Relaxed point defects in Hg3CdS4 (I-42m)

Each is one defect in a periodic cell, named by the atoms that it adds and removes. Nearby atoms may have rearranged, and its site needn't be the most stable one. Unless it was free, the lattice is the bulk crystal's, which may come from another functional.

S in place of one Cd atom (Cd5Hg18S25, charge +2), loosely relaxed in r2SCAN+rVV10:
48
Lattice="2.9415 -8.8246 -5.8836 2.9415 8.8246 -5.8836 8.8246 -2.9415 5.8836" pbc="T T T"
Hg 6.099 -3.116 -8.884
S 7.399 -4.483 -7.278
S 10.325 -1.455 -7.293
S 4.626 -1.277 -7.331
S 7.002 1.07 -7.304
S 4.386 4.403 -7.302
S 5.854 -0.073 -6.182
Cd 5.868 -5.908 -5.856
Hg 8.93 -3.052 -5.855
Hg 2.999 -2.904 -5.723
S 7.432 -1.563 -4.466
S 13.236 -1.472 -4.528
S 4.327 1.478 -4.463
S 4.393 7.309 -4.489
S 7.331 -7.327 -4.355
S 10.317 1.37 -4.39
S 7.258 4.428 -4.359
S 10.382 -4.475 -4.328
S 4.491 -4.415 -4.349
Hg 2.668 -5.665 -3.168
Hg 6.032 -9.079 -3.12
Hg 11.615 -2.682 -3.075
Hg 5.817 2.799 -2.973
Hg 8.831 -5.897 -2.878
Hg 5.931 -2.813 -2.907
Hg 2.95 0.032 -2.933
Hg 8.706 -0.04 -2.929
S 7.284 -4.454 -1.459
S 1.487 1.509 -1.465
S 10.279 4.393 -1.502
S 10.423 -7.259 -1.443
S 10.245 -1.464 -1.413
S 4.405 -1.436 -1.447
S 7.369 1.499 -1.438
Cd 8.882 -8.724 -0.103
Cd 2.982 -2.959 -0.064
Cd 8.776 -2.987 -0.023
Hg 5.887 0.039 0.025
Cd 8.854 2.96 -0.01
Hg 11.667 0.037 0.075
Hg 6.063 -5.694 0.352
S 10.276 -4.375 1.475
S 7.349 -1.49 1.453
S 10.25 1.545 1.539
Hg 8.83 -5.897 2.933
Hg 5.872 -2.923 2.948
Hg 8.792 -0.037 2.924
Hg 8.854 -2.971 5.768

S in place of one Cd atom (Cd5Hg18S25, charge +3, atomic moments summing to 0.7 μB), loosely relaxed in r2SCAN+rVV10:
48
Lattice="2.9415 -8.8246 -5.8836 2.9415 8.8246 -5.8836 8.8246 -2.9415 5.8836" pbc="T T T"
Hg 8.843 -0.029 -8.798
Hg 5.962 2.865 -8.742
S 7.38 -4.569 -7.357
S 10.378 -1.444 -7.352
S 4.463 4.429 -7.394
S 7.421 1.442 -7.341
S 4.566 -1.138 -6.883
Hg 9.168 -3.268 -6.228
Cd 5.898 -5.949 -5.829
Cd 5.861 5.871 -5.848
Hg 2.917 -2.956 -5.714
S 5.675 -0.05 -5.629
S 13.346 -1.41 -4.49
S 6.94 -1.177 -4.501
S 4.424 1.216 -4.49
S 10.301 1.461 -4.539
S 7.36 -7.36 -4.364
S 4.43 -4.469 -4.423
S 7.322 4.383 -4.424
S 4.419 7.413 -4.438
S 10.331 -4.431 -4.331
Hg 11.599 -2.56 -3.24
Hg 3.31 5.623 -3.207
Hg 5.985 2.786 -3.024
Hg 11.726 2.892 -3
Hg 8.763 -5.894 -2.888
Hg 5.73 -2.978 -2.904
Hg 8.847 0.296 -2.916
Hg 2.817 -0.175 -2.79
S 10.375 -7.244 -1.47
S 7.362 -4.311 -1.513
S 10.159 -1.468 -1.536
S 10.247 4.311 -1.479
S 4.405 -1.484 -1.381
S 1.502 1.476 -1.435
S 7.339 1.489 -1.34
Hg 11.57 0.181 -0.291
Cd 8.931 -8.772 -0.06
Hg 5.875 -5.803 -0.091
Cd 8.779 -2.917 0.02
Hg 5.874 -0.038 0.084
Cd 8.882 2.922 0.121
S 10.226 -4.379 1.465
S 7.371 -1.48 1.511
S 10.319 1.392 1.543
Hg 5.906 -2.997 2.902
Hg 8.78 -0.057 3.037
Hg 8.77 -3.012 5.754

S in place of one Cd atom (Cd5Hg18S25, charge +1, atomic moments summing to 0.7 μB), loosely relaxed in r2SCAN+rVV10:
48
Lattice="2.9415 -8.8246 -5.8836 2.9415 8.8246 -5.8836 8.8246 -2.9415 5.8836" pbc="T T T"
Hg 6.08 -3.163 -8.923
S 4.528 -1.343 -7.598
S 7.006 1.121 -7.624
S 10.287 -1.455 -7.301
S 4.386 4.35 -7.316
S 7.4 -4.4 -7.227
S 5.792 -0.075 -6.561
Cd 5.87 -5.871 -5.859
Hg 2.971 -2.91 -5.742
Hg 8.806 -2.867 -5.718
Hg 3.017 2.862 -5.699
S 13.166 -1.439 -4.569
S 4.411 7.259 -4.526
S 7.327 -7.327 -4.377
S 4.484 -4.381 -4.353
S 10.326 -4.441 -4.393
S 7.339 -1.402 -4.374
S 10.312 1.367 -4.369
S 4.468 1.398 -4.347
S 7.252 4.41 -4.33
Hg 5.991 -9.048 -3.115
Hg 2.76 -5.765 -3.128
Hg 11.592 -2.707 -3.072
Hg 8.831 -5.884 -2.918
Hg 5.962 -2.817 -2.89
Hg 2.962 0.075 -2.87
Hg 8.793 5.9 -2.899
Hg 8.733 -0.056 -2.831
Hg 5.802 2.833 -2.844
S 10.414 -7.259 -1.475
S 10.298 4.378 -1.514
S 7.313 -4.457 -1.431
S 4.403 -1.464 -1.418
S 10.305 -1.448 -1.362
S 1.458 1.501 -1.401
S 7.386 1.507 -1.37
Cd 8.837 -8.698 -0.136
Cd 2.982 -3.019 -0.083
Cd 8.812 -2.97 -0.012
Hg 5.886 0.011 0.032
Cd 8.877 2.982 0.017
Hg 11.747 5.836 -0.033
Hg 6.094 -5.661 0.399
S 10.306 -4.356 1.501
S 7.349 -1.511 1.476
S 10.267 1.476 1.483
Hg 8.875 -5.924 2.931
Hg 8.825 -0.058 2.925

Hg in place of one S atom (Cd6Hg19S23, charge -2), relaxed in r2SCAN+rVV10:
48
Lattice="2.9415 -8.8246 -5.8836 2.9415 8.8246 -5.8836 8.8246 -2.9415 5.8836" pbc="T T T"
Hg 5.976 -2.834 -8.806
S 4.48 4.287 -7.489
S 7.42 -4.333 -7.35
S 4.437 -1.366 -7.366
S 10.369 -1.328 -7.346
Hg 8.153 0.27 -6.722
Hg 7.827 3.128 -6.491
Hg 14.472 -2.921 -5.993
Cd 5.94 -5.762 -5.904
Hg 8.97 -2.86 -5.903
Hg 2.986 3.002 -5.918
Cd 5.845 5.777 -5.938
Cd 11.747 0.105 -5.781
Cd 5.743 -0.243 -5.535
S 4.289 7.252 -4.683
S 10.139 1.652 -4.592
S 7.452 -7.278 -4.521
S 4.444 -4.27 -4.525
S 10.351 -4.433 -4.387
S 13.261 -1.357 -4.393
S 4.416 1.49 -4.343
S 7.341 4.529 -4.316
S 7.408 -1.627 -4.182
Hg 5.108 -8.132 -3.617
Hg 11.756 -2.819 -3.005
Hg 8.973 0.102 -3.024
Hg 11.763 2.742 -3.022
Hg 3.369 -6.113 -2.866
Hg 8.781 -5.842 -2.909
Hg 5.989 2.96 -2.902
Hg 5.962 -3.203 -2.795
Hg 2.93 -0.008 -2.84
S 10.258 4.318 -1.561
S 10.305 -7.351 -1.459
S 4.423 -1.553 -1.46
S 10.281 -1.46 -1.42
S 7.411 1.441 -1.445
S 1.491 1.512 -1.391
S 7.396 -4.559 -1.246
Hg 11.714 -5.784 -0.047
Cd 8.832 -2.955 0.021
Hg 5.887 -0.067 -0.016
Cd 8.852 2.929 0.011
S 10.284 -4.379 1.526
S 7.425 -1.453 1.487
S 10.348 1.506 1.489
Hg 5.876 -2.848 2.977
Hg 8.881 0.035 2.953

Hg in place of one S atom (Cd6Hg19S23, charge -4), loosely relaxed in r2SCAN+rVV10:
48
Lattice="2.9415 -8.8246 -5.8836 2.9415 8.8246 -5.8836 8.8246 -2.9415 5.8836" pbc="T T T"
Hg 5.914 -2.739 -8.974
Hg 5.38 1.882 -7.751
Hg 7.801 -0.608 -7.691
S 10.46 -1.385 -7.486
S 7.439 -4.244 -7.417
S 4.308 -1.542 -7.336
S 4.59 4.591 -7.335
Cd 5.981 -5.693 -5.984
Hg 9.049 -2.776 -5.873
Hg 14.609 -2.844 -5.873
Hg 3.151 3.112 -5.853
Hg 7.877 2.011 -5.812
Cd 5.867 -0.089 -5.738
S 7.396 -7.324 -4.622
S 13.205 -1.269 -4.565
S 4.457 7.518 -4.56
S 4.353 -4.456 -4.466
S 10.358 1.647 -4.497
S 7.486 4.516 -4.513
S 10.344 -4.411 -4.407
S 4.434 1.505 -4.262
S 7.389 -1.599 -4.223
Hg 11.943 -2.869 -3.068
Hg 9.043 0.012 -3.115
Hg 8.564 -5.783 -3.035
Hg 5.998 3.142 -3.008
Hg 5.147 -6.792 -2.912
Hg 5.893 -3.273 -2.885
Hg 2.959 -0.011 -2.816
S 10.244 -7.254 -1.604
S 7.517 1.562 -1.621
S 4.56 -1.454 -1.502
S 10.439 -1.374 -1.474
S 1.518 1.586 -1.452
S 10.351 4.439 -1.528
S 7.346 -4.522 -1.25
Cd 8.91 -2.888 -0.184
Cd 8.773 -8.675 -0.099
Hg 6.045 0.131 -0.117
Cd 8.861 3.018 -0.06
Hg 11.667 -5.937 0.057
Cd 3.05 -2.794 0.06
S 7.51 -1.405 1.354
S 10.316 1.549 1.433
S 10.305 -4.272 1.462
Hg 5.982 -2.886 2.832
Hg 8.947 -5.947 2.923
Hg 8.847 0.061 2.966

Hg in place of one S atom (Cd6Hg19S23, charge -1, atomic moments summing to 0.7 μB), relaxed in r2SCAN+rVV10:
48
Lattice="2.9415 -8.8246 -5.8836 2.9415 8.8246 -5.8836 8.8246 -2.9415 5.8836" pbc="T T T"
Hg 5.933 -2.849 -8.81
Hg 6.255 2.721 -8.642
S 7.418 -4.336 -7.381
S 4.435 -1.367 -7.364
S 10.336 -1.389 -7.402
S 4.526 4.322 -7.413
Hg 8.278 0.282 -6.586
Hg 7.999 3.113 -6.458
Cd 5.913 -5.736 -5.94
Hg 8.974 -2.917 -5.892
Hg 2.986 2.953 -5.94
Cd 5.801 5.914 -5.884
Cd 11.763 0.026 -5.833
Cd 5.755 -0.261 -5.551
S 10.21 1.592 -4.562
S 7.407 -7.263 -4.531
S 4.392 -4.316 -4.516
S 4.323 7.403 -4.535
S 10.352 -4.448 -4.37
S 13.284 -1.364 -4.38
S 4.424 1.472 -4.368
S 7.289 4.49 -4.403
S 7.417 -1.633 -4.2
Hg 5.148 -8.007 -3.525
Hg 11.766 -2.822 -3.01
Hg 8.972 0.087 -2.992
Hg 11.821 2.746 -3.028
Hg 8.783 -5.876 -2.906
Hg 5.897 -3.164 -2.855
Hg 2.905 0.015 -2.867
Hg 5.961 2.933 -2.904
S 10.274 4.31 -1.572
S 10.296 -7.361 -1.469
S 4.397 -1.531 -1.48
S 10.27 -1.494 -1.418
S 7.403 1.447 -1.446
S 1.471 1.521 -1.411
S 7.356 -4.529 -1.305
Hg 11.716 -5.801 -0.052
Hg 11.541 5.899 -0.121
Cd 8.793 -2.957 0.039
Hg 5.863 -0.059 -0.042
Cd 8.848 2.937 0.006
S 10.281 -4.38 1.504
S 7.391 -1.432 1.475
S 10.366 1.508 1.455
Hg 5.886 -2.911 2.917
Hg 8.887 0.056 2.927

Hg in place of one S atom (Cd6Hg19S23, charge -3, atomic moments summing to 0.7 μB), relaxed in r2SCAN+rVV10:
48
Lattice="2.9415 -8.8246 -5.8836 2.9415 8.8246 -5.8836 8.8246 -2.9415 5.8836" pbc="T T T"
Hg 5.817 -2.891 -8.907
Hg 7.672 -0.336 -8.159
Hg 5.821 2.1 -8.224
S 10.24 -1.263 -7.496
S 4.582 4.377 -7.423
S 7.303 -4.324 -7.342
S 4.333 -1.473 -7.337
Hg 8.902 -2.768 -5.959
Cd 5.929 0.112 -5.971
Hg 3.04 3.099 -5.895
Cd 5.92 -5.813 -5.808
Hg 3.028 -3.031 -5.796
Hg 7.907 2.054 -5.454
S 10.373 -4.358 -4.567
S 13.177 -1.391 -4.564
S 4.373 7.262 -4.648
S 7.397 -7.346 -4.436
S 7.306 -1.491 -4.408
S 4.382 1.483 -4.403
S 10.409 1.552 -4.418
S 7.402 4.522 -4.386
S 4.317 -4.541 -4.31
Hg 8.924 -0.021 -3.064
Hg 8.867 -5.745 -3.047
Hg 5.961 -3.131 -2.981
Hg 11.818 -2.899 -3.024
Hg 5.834 3.085 -2.982
Hg 2.999 -0.002 -2.855
Hg 5.785 -6.458 -2.262
S 7.399 1.515 -1.605
S 10.324 4.453 -1.591
S 10.296 -7.279 -1.511
S 4.537 -1.485 -1.495
S 10.397 -1.392 -1.481
S 7.549 -4.315 -1.389
S 1.53 1.545 -1.442
Cd 8.863 2.98 -0.161
Cd 8.77 -8.73 -0.093
Cd 3.057 -2.96 -0.069
Hg 11.723 -11.722 -0.028
Cd 8.974 -2.851 0.01
Hg 5.931 0.121 -0.041
S 7.433 -1.425 1.418
S 10.221 1.501 1.404
S 10.376 -4.352 1.48
Hg 8.956 -5.906 2.929
Hg 5.856 -2.789 2.922
Hg 8.809 0.01 2.988

Cd in place of one S atom (Cd7Hg18S23, charge +4), loosely relaxed in r2SCAN+rVV10:
48
Lattice="2.9415 -8.8246 -5.8836 2.9415 8.8246 -5.8836 8.8246 -2.9415 5.8836" pbc="T T T"
Hg 5.898 -3.08 -8.869
S 4.436 -1.489 -7.466
S 7.323 -4.519 -7.413
S 10.113 -1.459 -7.259
S 4.46 4.241 -7.321
Cd 5.75 -5.918 -6.118
Hg 8.646 -3.094 -5.905
Hg 14.604 -2.956 -5.863
Cd 11.622 -0.012 -5.916
Cd 5.792 5.79 -5.899
Cd 5.53 -0.378 -5.562
S 10.306 -4.339 -4.451
S 13.094 -1.499 -4.464
S 4.351 1.47 -4.459
S 4.311 7.289 -4.474
S 7.341 -7.303 -4.436
S 4.526 -4.33 -4.412
S 7.418 -1.449 -4.397
S 10.323 1.475 -4.371
S 7.227 4.489 -4.292
Hg 2.602 -5.551 -3.474
Hg 6.17 -9.243 -3.37
Hg 9.379 -6.124 -3.093
Cd 6.135 -5.653 -3.018
Hg 5.877 2.791 -2.972
Hg 11.694 -2.865 -2.853
Hg 2.939 0.028 -2.947
Hg 8.823 0.118 -2.893
Hg 11.8 2.849 -2.748
Hg 8.719 5.863 -2.679
Hg 6.04 -2.516 -2.638
S 1.381 1.357 -1.473
S 10.359 -7.524 -1.366
S 7.454 -4.396 -1.363
S 10.13 -1.531 -1.443
S 7.332 1.497 -1.396
S 10.272 4.353 -1.448
S 4.287 -1.424 -1.318
Hg 11.537 -5.614 -0.233
Hg 6.131 -0.211 -0.086
Hg 11.626 -0.066 -0.072
Cd 8.814 2.962 0.031
Cd 8.897 -2.874 0.267
Hg 6.162 -5.449 0.536
S 10.254 1.454 1.426
S 10.282 -4.495 1.577
S 7.264 -1.553 1.636
Hg 8.919 -0.061 2.874

Cd in place of one S atom (Cd7Hg18S23, charge -2), loosely relaxed in r2SCAN+rVV10:
48
Lattice="2.9415 -8.8246 -5.8836 2.9415 8.8246 -5.8836 8.8246 -2.9415 5.8836" pbc="T T T"
Hg 5.83 -2.9 -8.988
Hg 7.489 -0.379 -8.054
S 7.369 -4.278 -7.406
S 4.385 -1.423 -7.374
S 10.323 -1.121 -7.432
S 4.533 4.246 -7.394
Hg 8.888 -2.671 -6.042
Cd 5.934 -5.756 -5.938
Hg 14.617 -2.915 -5.905
Hg 2.987 2.873 -5.896
Cd 5.917 5.774 -5.902
Cd 5.957 -0.113 -5.746
Hg 7.766 2.077 -5.634
S 4.398 7.303 -4.657
S 4.427 -4.259 -4.567
S 10.486 -4.21 -4.607
S 7.44 -7.171 -4.444
S 13.359 -1.304 -4.392
S 4.449 1.431 -4.37
S 10.305 1.586 -4.436
S 7.458 4.503 -4.395
S 7.432 -1.565 -4.238
Hg 9.085 -5.585 -3.11
Hg 11.877 -2.767 -2.963
Hg 8.941 0.08 -2.951
Hg 5.928 3.074 -2.961
Hg 5.928 -3.11 -2.865
Hg 2.927 0.007 -2.894
Hg 11.867 2.812 -2.904
Hg 3.384 -6.061 -2.755
Hg 8.704 6.027 -2.835
Cd 5.952 -6.73 -2.428
S 10.314 4.434 -1.579
S 10.246 -7.316 -1.55
S 4.419 -1.516 -1.472
S 7.326 1.482 -1.469
S 7.361 -4.644 -1.417
S 10.24 -1.541 -1.415
S 1.5 1.541 -1.44
Hg 11.675 -5.814 -0.088
Cd 8.876 2.961 -0.122
Cd 8.738 -3.044 0.007
Hg 5.857 -0.043 0.013
Cd 8.859 -8.729 0.086
S 10.257 1.447 1.38
S 10.27 -4.386 1.505
S 7.373 -1.488 1.453
Hg 8.815 -0.002 2.942

Cd in place of one S atom (Cd7Hg18S23, charge -4), loosely relaxed in r2SCAN+rVV10:
48
Lattice="2.9415 -8.8246 -5.8836 2.9415 8.8246 -5.8836 8.8246 -2.9415 5.8836" pbc="T T T"
Hg 5.955 -2.685 -8.95
Hg 7.937 -0.356 -7.608
Hg 5.553 2.026 -7.628
S 7.484 -4.254 -7.506
S 10.48 -1.455 -7.465
S 4.252 -1.637 -7.324
S 4.468 4.606 -7.334
Hg 8.493 2.504 -6.394
Cd 6.022 -5.696 -6.121
Hg 14.612 -2.886 -5.869
Hg 8.983 -2.819 -5.897
Cd 5.789 -0.135 -5.859
Cd 11.7 0.009 -5.861
Hg 3.086 3.071 -5.844
Cd 5.903 5.948 -5.778
S 7.493 4.362 -4.605
S 7.281 -7.254 -4.509
S 4.468 -4.502 -4.453
S 10.228 1.57 -4.514
S 4.53 7.579 -4.477
S 10.382 -4.375 -4.418
S 13.293 -1.278 -4.441
S 7.358 -1.512 -4.319
S 4.436 1.443 -4.319
Cd 5.04 -6.753 -3.196
Hg 8.737 -5.771 -3.026
Hg 11.949 -2.853 -2.987
Hg 8.906 0.037 -2.99
Hg 11.743 2.864 -2.996
Hg 6.035 3.018 -3.047
Hg 5.923 -3.075 -2.889
Hg 2.947 -0.005 -2.844
S 10.176 -7.367 -1.539
S 10.418 -1.376 -1.461
S 7.412 1.516 -1.465
S 1.489 1.568 -1.452
S 10.314 4.44 -1.508
S 7.499 -4.346 -1.362
S 4.462 -1.493 -1.44
Cd 8.971 -2.857 -0.039
Hg 5.889 0.047 0.014
Cd 8.874 2.993 -0.034
Hg 11.608 -6.071 0.101
S 7.463 -1.437 1.416
S 10.306 -4.365 1.494
S 10.326 1.56 1.478
Hg 5.895 -2.979 2.784
Hg 8.84 0.073 2.945

Cd in place of one S atom (Cd7Hg18S23, charge -1, atomic moments summing to 0.7 μB), loosely relaxed in r2SCAN+rVV10:
48
Lattice="2.9415 -8.8246 -5.8836 2.9415 8.8246 -5.8836 8.8246 -2.9415 5.8836" pbc="T T T"
Hg 5.889 -2.984 -8.982
Hg 7.873 -0.085 -8.177
S 10.267 -1.278 -7.452
S 7.361 -4.343 -7.366
S 4.509 -1.373 -7.445
S 4.535 4.292 -7.37
Hg 8.939 -2.847 -5.975
Cd 5.932 -5.808 -5.887
Cd 5.991 -0.09 -5.859
Hg 3.013 2.876 -5.892
Cd 5.899 5.818 -5.862
Hg 7.769 2.003 -5.549
S 10.499 -4.319 -4.549
S 4.453 -4.244 -4.525
S 13.24 -1.365 -4.483
S 10.297 1.58 -4.459
S 4.434 7.358 -4.494
S 4.456 1.389 -4.403
S 7.397 4.431 -4.414
S 7.29 -7.28 -4.316
S 7.445 -1.539 -4.347
Hg 9.051 -5.79 -3.167
Hg 3.17 -6.092 -2.951
Hg 8.931 0.059 -2.966
Hg 5.901 -2.887 -2.858
Hg 11.803 -2.787 -2.943
Hg 2.897 0.033 -2.929
Hg 11.881 2.807 -2.945
Hg 5.879 3 -2.932
Hg 8.74 5.914 -2.899
Cd 5.79 -6.23 -2.361
S 10.338 4.394 -1.563
S 10.304 -7.294 -1.498
S 7.421 -4.498 -1.508
S 7.332 1.452 -1.458
S 4.371 -1.455 -1.418
S 10.239 -1.519 -1.406
S 1.496 1.508 -1.4
Hg 11.789 -5.746 -0.113
Cd 8.904 2.907 -0.114
Cd 8.778 -8.725 -0.022
Hg 11.704 5.846 -0.01
Cd 8.751 -2.99 0.063
Hg 5.831 0.022 0.069
S 10.274 1.409 1.41
S 10.292 -4.401 1.472
S 7.346 -1.465 1.49
Hg 8.825 -0.025 2.993

Hg in place of one S atom (Cd16Hg49S63, charge +2), relaxed in r2SCAN+rVV10:
128
Lattice="11.7661 11.7661 0 -11.7661 11.7661 0 0 11.7661 11.7673" pbc="T T T"
Hg -5.866 5.907 0.016
Cd -2.938 8.82 0.021
Cd 2.95 8.827 0.022
Hg 5.852 11.77 0.025
Cd -2.933 14.715 0.028
Cd 2.958 14.721 0.025
Hg 0 17.616 0.024
Cd -2.942 20.577 0.007
Hg -0.022 11.759 0.053
S 1.526 4.463 1.432
S 10.287 13.203 1.447
S -7.308 13.29 1.446
S 1.419 22.041 1.441
S -1.462 7.357 1.478
S 4.416 7.359 1.467
S -4.401 10.291 1.479
S 1.5 10.293 1.468
S 7.364 10.282 1.455
S 4.399 13.246 1.477
S -1.466 13.268 1.484
S -4.408 16.177 1.466
S 1.487 16.159 1.474
S 7.392 16.178 1.461
S -1.476 19.115 1.463
S 4.416 19.155 1.467
Hg -0.303 3.296 2.605
Hg -8.497 11.454 2.598
Hg 0.003 8.873 2.926
Hg 5.863 8.863 2.942
Hg -2.91 11.779 2.931
Hg 5.85 14.778 2.898
Hg -2.936 17.648 2.945
Hg 2.983 17.639 2.898
Hg -2.98 5.957 2.957
Hg 2.909 6.011 2.979
Hg -5.83 8.807 2.974
Hg 2.926 11.799 2.959
Hg 8.725 11.814 2.956
Hg -5.776 14.696 2.989
Hg 0.014 14.732 2.97
Hg 0.011 20.515 2.974
S -1.455 10.311 4.421
S 4.399 10.304 4.42
S 1.449 13.227 4.428
S 7.274 13.242 4.418
S -7.344 16.201 4.372
S -1.472 16.183 4.425
S 4.407 16.186 4.429
S 1.462 19.046 4.417
S -4.43 19.113 4.398
S -1.487 22.065 4.371
Hg 1.503 25.063 4.418
S 1.439 7.389 4.453
S -4.376 13.217 4.454
S 10.274 16.193 4.461
S 7.345 19.115 4.48
S 4.411 22.046 4.469
Hg -2.901 8.864 5.913
Cd -5.862 11.786 5.877
Cd 0.009 11.764 5.881
Hg -2.914 14.735 5.925
Hg 2.923 14.707 5.87
Hg 8.742 14.68 5.88
Cd -0.021 17.624 5.902
Cd 5.867 17.626 5.9
Cd -11.744 17.661 5.88
Cd -5.863 17.661 5.861
Hg 2.895 20.501 5.89
Hg -8.807 20.615 5.918
Hg -2.972 20.571 5.869
Cd -5.909 23.511 5.896
Cd -0.262 23.27 6.151
Hg -8.491 15.058 6.251
S -1.44 13.225 7.344
S 4.419 13.237 7.332
S -4.426 16.197 7.348
S 1.468 16.185 7.342
S -7.335 19.093 7.338
S -1.445 19.132 7.34
S 10.316 19.098 7.34
S -4.414 22.069 7.348
S 7.34 22.075 7.343
S 1.466 10.313 7.351
S 7.353 16.194 7.363
S 4.434 19.113 7.356
S 1.517 22.068 7.378
S -1.479 25.037 7.379
S 4.458 24.977 7.402
S 1.44 27.99 7.416
Hg -0.006 8.848 8.796
Hg -2.928 11.782 8.794
Hg 2.969 11.775 8.803
Hg 5.846 14.741 8.807
Hg -0.024 14.759 8.807
Hg 2.953 17.642 8.806
Hg -2.943 17.695 8.806
Hg 8.83 17.681 8.834
Hg -5.887 20.597 8.825
Hg 5.892 20.613 8.835
Hg -5.812 14.747 8.903
Hg -8.786 17.737 8.912
Hg -0.005 20.598 8.867
Hg -2.983 23.538 8.871
Hg 2.93 23.578 8.924
Hg 0.007 26.472 8.911
S 1.492 13.271 10.259
S -1.501 16.176 10.304
S 4.388 16.17 10.317
S -4.401 19.138 10.309
S 1.511 19.14 10.292
S 7.355 19.128 10.309
S -7.38 22.042 10.312
S 4.401 22.046 10.316
S 10.267 22.037 10.295
S -1.484 22.06 10.323
S 7.367 24.977 10.318
S -4.41 25.06 10.304
S -1.496 27.941 10.317
S 4.409 27.94 10.325
S 1.433 30.896 10.317
S 1.469 25.018 10.366
Hg 0.011 11.797 11.634
Cd 2.93 14.696 11.75
Hg -0.023 17.716 11.689
Hg -5.825 23.509 11.704
Cd 8.811 26.46 11.749
Hg 5.879 17.652 11.758
Cd 2.916 32.332 11.753
